Relaxed crystal structures

TiCo3B (P4/mbm), relaxed in r2SCAN:
{"group": "P4/mbm", "cell": {"a": 8.544, "c": 2.85}, "sites": [["Ti", "4g", 0.3247, 0.8247, 0], ["Co", "2a", 0, 0, 0], ["Co", "8j", 0.2151, 0.0687, 0.5], ["Co", "2c", 0, 0.5, 0.5], ["B", "4g", 0.1226, 0.6226, 0]]}
